Relaxed structures from a DFT study of the reaction O-H* + SiMe3(NMe2) → O-SiMe3* + HNMe2 (first ligand exchange) on GaN(0001), with OH on three in four of the top Ga atoms and H2O on the rest

They can include metastable forms and reference structures, such as a clean host or a free molecule. Learned potentials proposed many of the starting structures, and made any amorphous part.

A slab (C3Ga48H32N48O12Si), relaxed in r2SCAN+rVV10 with the first 57 atoms held:
144
Lattice="11.0056 0 0 -5.5028 9.5311 0 0 0 30" pbc="T T F"
H 1.828 0.011 6
H -0.904 1.588 6.001
H 1.827 3.166 6.001
H 7.331 3.188 6
H 4.599 4.765 6.001
H 7.33 6.343 6
H 1.828 6.365 6.001
H -0.904 7.942 6.001
H 1.828 9.52 6.001
N 7.339 0.003 7.021
N 4.586 1.588 6.954
N 10.085 1.588 7.021
N 1.836 3.18 7.021
N 7.339 3.174 7.02
N -0.917 4.766 6.954
N 4.582 4.765 7.021
N -3.667 6.357 7.02
N 1.836 6.351 7.021
N -0.921 7.942 7.021
N 4.586 7.943 6.954
N -3.667 9.528 7.02
Ga 3.708 0.068 7.604
Ga 0.917 1.588 7.64
Ga 6.341 1.589 7.604
Ga 3.708 3.109 7.604
Ga -1.795 3.245 7.604
Ga 0.839 4.766 7.604
Ga 6.42 4.765 7.64
Ga -1.795 6.286 7.604
Ga 3.708 6.422 7.604
Ga 0.917 7.943 7.64
Ga 6.342 7.943 7.604
Ga 3.708 9.463 7.604
N 3.668 0 9.56
N 9.171 0 9.56
N 0.917 1.589 9.56
N 6.42 1.589 9.56
N -1.834 3.177 9.56
N 3.668 3.177 9.56
N 0.917 4.766 9.56
N 6.42 4.766 9.56
N -1.834 6.354 9.56
N 3.668 6.354 9.56
N -4.586 7.943 9.56
N 0.917 7.943 9.56
Ga 1.834 0 10.198
Ga 7.337 0 10.198
Ga -0.917 1.589 10.198
Ga 4.586 1.589 10.198
Ga 1.834 3.177 10.198
Ga 7.337 3.177 10.198
Ga -0.917 4.766 10.198
Ga 4.586 4.766 10.198
Ga -3.669 6.354 10.198
Ga 1.834 6.354 10.198
Ga -0.917 7.943 10.198
Ga 4.586 7.943 10.198
N -0.914 1.608 12.135
N 1.838 3.172 12.142
N 7.334 3.163 12.148
N -0.92 4.769 12.146
N 4.592 4.768 12.145
N 7.34 6.337 12.136
N 1.826 6.353 12.137
N -0.915 7.943 12.141
N 4.585 7.955 12.131
N -3.667 9.528 12.129
N 7.326 0 12.15
N 4.592 1.59 12.155
Ga 9.17 0.023 12.763
Ga 0.918 1.577 12.778
Ga 6.418 1.586 12.836
Ga -1.842 3.19 12.81
Ga 3.673 3.177 12.784
Ga 6.433 4.749 12.797
Ga 0.912 4.761 12.786
Ga -1.834 6.358 12.8
Ga 3.663 6.368 12.755
Ga -4.578 7.932 12.76
Ga 0.913 7.938 12.806
Ga -1.836 9.529 12.79
N 3.656 0 14.723
N 9.186 0.039 14.692
N 0.929 1.57 14.71
N 0.919 4.749 14.733
N 6.429 4.733 14.742
N -1.843 6.364 14.743
N 3.67 6.389 14.694
N 6.425 7.92 14.687
N 6.412 1.572 14.815
N 3.674 3.198 14.751
N 9.153 3.201 14.756
N 0.916 7.921 14.751
Ga 1.828 3.162 15.304
Ga 4.597 4.799 15.269
Ga 4.601 7.976 15.251
Ga -0.903 1.62 15.357
Ga 4.559 1.578 15.401
Ga -0.923 4.782 15.4
Ga 1.844 6.339 15.375
Ga 7.331 6.348 15.374
Ga -0.93 7.952 15.393
Ga -3.675 9.508 15.37
Ga 1.862 9.5 15.379
Ga 7.337 3.164 15.482
O 2.318 9.288 17.147
O 4.156 1.637 17.209
O -0.624 1.816 17.164
O 1.918 2.856 17.221
O -0.76 5.141 17.195
O 4.547 5.105 17.166
O 2.187 6.112 17.177
O 7.031 6.353 17.195
O -0.962 8.201 17.21
O 4.672 8.198 17.171
O -3.973 9.375 17.191
O 7.444 3.216 17.296
H 2.78 2.294 17.374
H 3.659 5.565 17.379
H 5.342 5.641 17.428
H 3.818 8.691 17.391
H 5.511 8.74 17.366
H 1.119 2.332 17.477
H -3.412 8.669 17.544
H 4.175 0.735 17.567
H 9.546 1.94 17.629
H 1.436 5.676 17.604
H 7.639 5.727 17.609
H -0.86 4.348 17.733
H -0.904 7.346 17.658
H 1.611 8.908 17.683
Si 7.27 3.1 18.921
H 6.076 0.922 19.037
H 4.934 3.863 19.318
H 7.79 0.708 19.432
C 6.933 1.371 19.543
H -1.254 3.099 19.452
H 6.046 5.238 19.457
H -1.937 4.731 19.562
C 8.865 3.671 19.742
C 5.925 4.171 19.653
H 6.693 1.435 20.609
H 5.968 4.038 20.739
H 8.76 3.549 20.824

A slab (C3Ga48H32N48O12Si), relaxed in r2SCAN+rVV10 with the first 57 atoms held:
144
Lattice="11.0056 0 0 -5.5028 9.5311 0 0 0 30" pbc="T T F"
H 1.828 0.011 6
H -0.904 1.588 6.001
H 1.827 3.166 6.001
H 7.331 3.188 6
H 4.599 4.765 6.001
H 7.33 6.343 6
H 1.828 6.365 6.001
H -0.904 7.942 6.001
H 1.828 9.52 6.001
N 7.339 0.003 7.021
N 4.586 1.588 6.954
N 10.085 1.588 7.021
N 1.836 3.18 7.021
N 7.339 3.174 7.02
N -0.917 4.766 6.954
N 4.582 4.765 7.021
N -3.667 6.357 7.02
N 1.836 6.351 7.021
N -0.921 7.942 7.021
N 4.586 7.943 6.954
N -3.667 9.528 7.02
Ga 3.708 0.068 7.604
Ga 0.917 1.588 7.64
Ga 6.341 1.589 7.604
Ga 3.708 3.109 7.604
Ga -1.795 3.245 7.604
Ga 0.839 4.766 7.604
Ga 6.42 4.765 7.64
Ga -1.795 6.286 7.604
Ga 3.708 6.422 7.604
Ga 0.917 7.943 7.64
Ga 6.342 7.943 7.604
Ga 3.708 9.463 7.604
N 3.668 0 9.56
N 9.171 0 9.56
N 0.917 1.589 9.56
N 6.42 1.589 9.56
N -1.834 3.177 9.56
N 3.668 3.177 9.56
N 0.917 4.766 9.56
N 6.42 4.766 9.56
N -1.834 6.354 9.56
N 3.668 6.354 9.56
N -4.586 7.943 9.56
N 0.917 7.943 9.56
Ga 1.834 0 10.198
Ga 7.337 0 10.198
Ga -0.917 1.589 10.198
Ga 4.586 1.589 10.198
Ga 1.834 3.177 10.198
Ga 7.337 3.177 10.198
Ga -0.917 4.766 10.198
Ga 4.586 4.766 10.198
Ga -3.669 6.354 10.198
Ga 1.834 6.354 10.198
Ga -0.917 7.943 10.198
Ga 4.586 7.943 10.198
N -0.913 1.603 12.13
N 1.834 3.168 12.136
N 7.334 3.163 12.138
N -0.922 4.779 12.146
N 4.588 4.771 12.137
N -3.656 6.343 12.143
N 1.827 6.361 12.14
N 4.587 7.954 12.133
N -3.665 9.528 12.136
N 1.823 9.522 12.149
N 4.585 1.585 12.155
N -0.915 7.94 12.153
Ga 9.168 0.021 12.765
Ga 0.915 1.577 12.783
Ga 6.419 1.58 12.812
Ga -1.835 3.19 12.789
Ga 3.669 3.179 12.772
Ga 0.915 4.762 12.771
Ga 6.429 4.754 12.777
Ga -1.827 6.362 12.834
Ga 3.664 6.369 12.759
Ga -4.579 7.933 12.766
Ga 0.908 7.937 12.827
Ga -1.836 9.522 12.808
N 9.179 0.038 14.695
N 0.921 1.572 14.721
N -1.84 3.2 14.718
N 3.669 3.201 14.729
N 0.928 4.75 14.702
N 6.42 4.737 14.708
N 3.678 6.387 14.701
N 6.422 7.92 14.697
N 6.414 1.565 14.776
N -1.833 6.369 14.809
N 0.91 7.919 14.788
N -1.846 9.519 14.754
Ga 1.825 3.168 15.297
Ga 4.597 4.789 15.273
Ga 4.595 7.979 15.26
Ga -0.915 1.624 15.368
Ga 4.567 1.588 15.36
Ga 7.349 3.163 15.4
Ga -0.903 4.76 15.403
Ga 1.849 6.323 15.371
Ga 7.315 6.334 15.373
Ga -3.684 9.509 15.376
Ga 1.858 9.51 15.387
Ga -0.918 7.957 15.49
O -0.726 1.814 17.185
O 4.287 1.779 17.181
O 1.98 2.845 17.211
O 7.519 3.239 17.217
O -0.589 4.839 17.198
O 4.579 5.045 17.192
O 2.172 6.004 17.158
O 6.932 6.305 17.182
O 4.585 8.228 17.182
O -4.004 9.386 17.196
O 2.265 9.373 17.183
O -0.867 8.289 17.292
H 2.889 2.354 17.354
H 3.684 5.479 17.401
H 5.366 5.636 17.399
H 3.722 8.736 17.374
H 5.396 8.788 17.389
H 1.238 2.279 17.515
H 1.409 5.522 17.522
H -3.559 8.598 17.542
H 4.326 0.901 17.588
H 9.408 1.96 17.583
H -0.715 3.955 17.571
H 7.439 5.591 17.598
H 6.749 2.869 17.666
H 1.595 8.887 17.678
Si -0.906 8.065 18.927
H -1.75 5.731 18.965
H 1.426 7.111 19.107
H 2.914 0.35 19.384
H -3.042 6.88 19.376
C -1.981 6.654 19.497
C 0.816 7.845 19.636
H 4.554 0.949 19.679
H 1.371 8.787 19.676
C 3.905 0.074 19.753
H -1.8 6.495 20.564
H 0.714 7.508 20.671
H -1.703 9.38 20.819

A slab (C3Ga48H32N48O12Si), relaxed in r2SCAN+rVV10 with the first 57 atoms held:
144
Lattice="11.0056 0 0 -5.5028 9.5311 0 0 0 30" pbc="T T F"
H 1.828 0.011 6
H -0.904 1.588 6.001
H 1.827 3.166 6.001
H 7.331 3.188 6
H 4.599 4.765 6.001
H 7.33 6.343 6
H 1.828 6.365 6.001
H -0.904 7.942 6.001
H 1.828 9.52 6.001
N 7.339 0.003 7.021
N 4.586 1.588 6.954
N 10.085 1.588 7.021
N 1.836 3.18 7.021
N 7.339 3.174 7.02
N -0.917 4.766 6.954
N 4.582 4.765 7.021
N -3.667 6.357 7.02
N 1.836 6.351 7.021
N -0.921 7.942 7.021
N 4.586 7.942 6.954
N -3.667 9.528 7.02
Ga 3.708 0.068 7.604
Ga 0.917 1.588 7.64
Ga 6.341 1.589 7.604
Ga 3.708 3.109 7.604
Ga -1.795 3.245 7.604
Ga 0.839 4.766 7.604
Ga 6.42 4.765 7.64
Ga -1.795 6.286 7.604
Ga 3.708 6.422 7.604
Ga 0.917 7.942 7.64
Ga 6.342 7.943 7.604
Ga 3.708 9.463 7.604
N 3.668 0 9.56
N 9.171 0 9.56
N 0.917 1.588 9.56
N 6.42 1.588 9.56
N -1.834 3.177 9.56
N 3.668 3.177 9.56
N 0.917 4.766 9.56
N 6.42 4.766 9.56
N -1.834 6.354 9.56
N 3.668 6.354 9.56
N -4.586 7.943 9.56
N 0.917 7.943 9.56
Ga 1.834 0 10.198
Ga 7.337 0 10.198
Ga -0.917 1.588 10.198
Ga 4.586 1.588 10.198
Ga 1.834 3.177 10.198
Ga 7.337 3.177 10.198
Ga -0.917 4.766 10.198
Ga 4.586 4.766 10.198
Ga -3.668 6.354 10.198
Ga 1.834 6.354 10.198
Ga -0.917 7.943 10.198
Ga 4.586 7.943 10.198
N -0.915 1.605 12.135
N 1.838 3.175 12.141
N 7.333 3.163 12.146
N -0.919 4.769 12.144
N 4.592 4.77 12.144
N 7.34 6.338 12.136
N 1.828 6.355 12.141
N -0.91 7.94 12.141
N 4.581 7.955 12.132
N -3.667 9.527 12.124
N 7.325 0 12.151
N 4.59 1.59 12.156
Ga 9.166 0.022 12.768
Ga 0.921 1.578 12.772
Ga 6.418 1.586 12.837
Ga -1.842 3.19 12.804
Ga 3.673 3.18 12.785
Ga 6.431 4.748 12.796
Ga 0.912 4.763 12.789
Ga -1.832 6.357 12.799
Ga 3.665 6.365 12.763
Ga -4.581 7.934 12.756
Ga 0.917 7.939 12.814
Ga -1.837 9.524 12.784
N 9.177 0.041 14.703
N 0.936 1.571 14.7
N 9.155 3.201 14.744
N 6.429 4.731 14.738
N 0.916 4.753 14.737
N -1.842 6.36 14.743
N 3.676 6.383 14.706
N 6.419 7.925 14.68
N -1.85 9.518 14.712
N 6.41 1.575 14.817
N 3.674 3.203 14.75
N 0.923 7.923 14.764
Ga -0.899 1.624 15.339
Ga 1.827 3.165 15.305
Ga 4.602 4.794 15.29
Ga 4.598 7.978 15.256
Ga 4.551 1.572 15.38
Ga -0.927 4.779 15.406
Ga 1.848 6.335 15.386
Ga 7.327 6.35 15.353
Ga -0.928 7.948 15.393
Ga -3.675 9.509 15.369
Ga 1.855 9.508 15.403
Ga 7.345 3.165 15.478
O -0.569 1.855 17.128
O 4.077 1.599 17.16
O 1.893 2.87 17.217
O -0.791 5.104 17.211
O 4.632 5.098 17.207
O 2.213 6.118 17.183
O 6.987 6.38 17.167
O -0.963 8.176 17.213
O 4.653 8.225 17.174
O -4 9.359 17.187
O 2.261 9.359 17.199
O 7.478 3.246 17.286
H 2.737 2.279 17.36
H 1.071 2.358 17.448
H 3.763 5.565 17.426
H 5.443 5.667 17.393
H 3.809 8.719 17.405
H 5.507 8.76 17.359
H 4.13 0.71 17.544
H -3.461 8.633 17.535
H 1.471 5.684 17.626
H 7.588 5.775 17.621
H 9.643 1.883 17.672
H -0.846 4.276 17.702
H -0.922 7.316 17.654
H 1.564 8.902 17.687
Si 7.366 3.119 18.914
H 4.897 2.897 19.167
H 8.768 1.054 19.274
H 5.685 1.326 19.267
H -2.532 5.321 19.431
C 5.779 2.378 19.541
H -1.265 2.508 19.595
H 6.715 5.466 19.59
C 8.739 2.074 19.665
C 7.564 4.796 19.738
H 5.783 2.44 20.633
H 8.516 1.993 20.733
H 7.651 4.627 20.816

A slab (C3Ga48H32N48O12Si), relaxed in r2SCAN+rVV10 with the first 57 atoms held:
144
Lattice="11.0056 0 0 -5.5028 9.5311 0 0 0 30" pbc="T T F"
H 1.828 0.011 6
H -0.904 1.588 6.001
H 1.827 3.166 6.001
H 7.331 3.188 6
H 4.599 4.765 6.001
H 7.33 6.343 6
H 1.828 6.365 6.001
H -0.904 7.942 6.001
H 1.828 9.52 6.001
N 7.339 0.003 7.021
N 4.586 1.588 6.954
N 10.085 1.588 7.021
N 1.836 3.18 7.021
N 7.339 3.174 7.02
N -0.917 4.766 6.954
N 4.582 4.765 7.021
N -3.667 6.357 7.02
N 1.836 6.351 7.021
N -0.921 7.942 7.021
N 4.586 7.943 6.954
N -3.667 9.528 7.02
Ga 3.708 0.068 7.604
Ga 0.917 1.588 7.64
Ga 6.341 1.589 7.604
Ga 3.708 3.109 7.604
Ga -1.795 3.245 7.604
Ga 0.839 4.766 7.604
Ga 6.42 4.765 7.64
Ga -1.795 6.286 7.604
Ga 3.708 6.422 7.604
Ga 0.917 7.943 7.64
Ga 6.342 7.943 7.604
Ga 3.708 9.463 7.604
N 3.668 0 9.56
N 9.171 0 9.56
N 0.917 1.589 9.56
N 6.42 1.589 9.56
N -1.834 3.177 9.56
N 3.668 3.177 9.56
N 0.917 4.766 9.56
N 6.42 4.766 9.56
N -1.834 6.354 9.56
N 3.668 6.354 9.56
N -4.586 7.943 9.56
N 0.917 7.943 9.56
Ga 1.834 0 10.198
Ga 7.337 0 10.198
Ga -0.917 1.589 10.198
Ga 4.586 1.589 10.198
Ga 1.834 3.177 10.198
Ga 7.337 3.177 10.198
Ga -0.917 4.766 10.198
Ga 4.586 4.766 10.198
Ga -3.669 6.354 10.198
Ga 1.834 6.354 10.198
Ga -0.917 7.943 10.198
Ga 4.586 7.943 10.198
N -0.914 1.605 12.135
N 1.838 3.176 12.141
N 7.333 3.162 12.146
N -0.918 4.769 12.144
N 4.592 4.77 12.144
N 7.34 6.338 12.136
N 1.828 6.355 12.141
N -0.91 7.94 12.141
N 4.581 7.955 12.133
N -3.667 9.527 12.124
N 7.325 0 12.151
N 4.59 1.591 12.156
Ga 9.166 0.022 12.768
Ga 0.922 1.578 12.771
Ga 6.418 1.586 12.837
Ga -1.842 3.19 12.803
Ga 3.673 3.181 12.785
Ga 6.431 4.748 12.796
Ga 0.912 4.764 12.789
Ga -1.832 6.357 12.799
Ga 3.665 6.365 12.763
Ga -4.581 7.934 12.756
Ga 0.917 7.939 12.814
Ga -1.837 9.525 12.784
N 9.177 0.041 14.703
N 0.936 1.571 14.699
N 9.156 3.201 14.743
N 6.43 4.731 14.739
N 0.916 4.754 14.738
N -1.842 6.361 14.743
N 3.676 6.384 14.707
N 6.419 7.925 14.68
N -1.849 9.518 14.712
N 6.409 1.574 14.817
N 3.674 3.204 14.751
N 0.923 7.923 14.764
Ga -0.898 1.624 15.337
Ga 1.827 3.165 15.304
Ga 4.603 4.793 15.29
Ga 4.598 7.979 15.257
Ga 4.55 1.572 15.381
Ga -0.928 4.779 15.407
Ga 1.848 6.335 15.388
Ga 7.328 6.35 15.351
Ga -0.929 7.948 15.393
Ga -3.675 9.509 15.369
Ga 1.855 9.508 15.404
Ga 7.346 3.164 15.478
O -0.569 1.854 17.126
O 4.072 1.601 17.159
O 1.887 2.872 17.217
O -0.799 5.108 17.212
O 4.642 5.098 17.208
O 2.213 6.12 17.185
O 6.988 6.38 17.165
O -0.966 8.174 17.213
O 4.651 8.226 17.176
O -4 9.363 17.187
O 2.258 9.354 17.201
O 7.49 3.234 17.285
H 2.729 2.282 17.361
H 1.063 2.36 17.444
H 3.778 5.568 17.431
H 5.457 5.665 17.39
H 3.805 8.72 17.405
H 5.503 8.763 17.36
H 4.131 0.714 17.547
H -3.462 8.637 17.536
H 1.473 5.685 17.629
H 7.601 5.791 17.624
H 9.64 1.903 17.665
H -0.851 4.282 17.706
H -0.921 7.314 17.654
H 1.565 8.886 17.682
Si 7.375 3.107 18.913
H 4.911 2.821 19.151
H 8.81 1.068 19.291
H 5.744 1.274 19.25
H -2.548 5.314 19.435
C 5.803 2.327 19.531
H -1.243 2.537 19.595
H 6.695 5.452 19.574
C 8.766 2.092 19.671
C 7.546 4.787 19.736
H 5.797 2.384 20.624
H 8.545 2.02 20.74
H 7.622 4.624 20.815
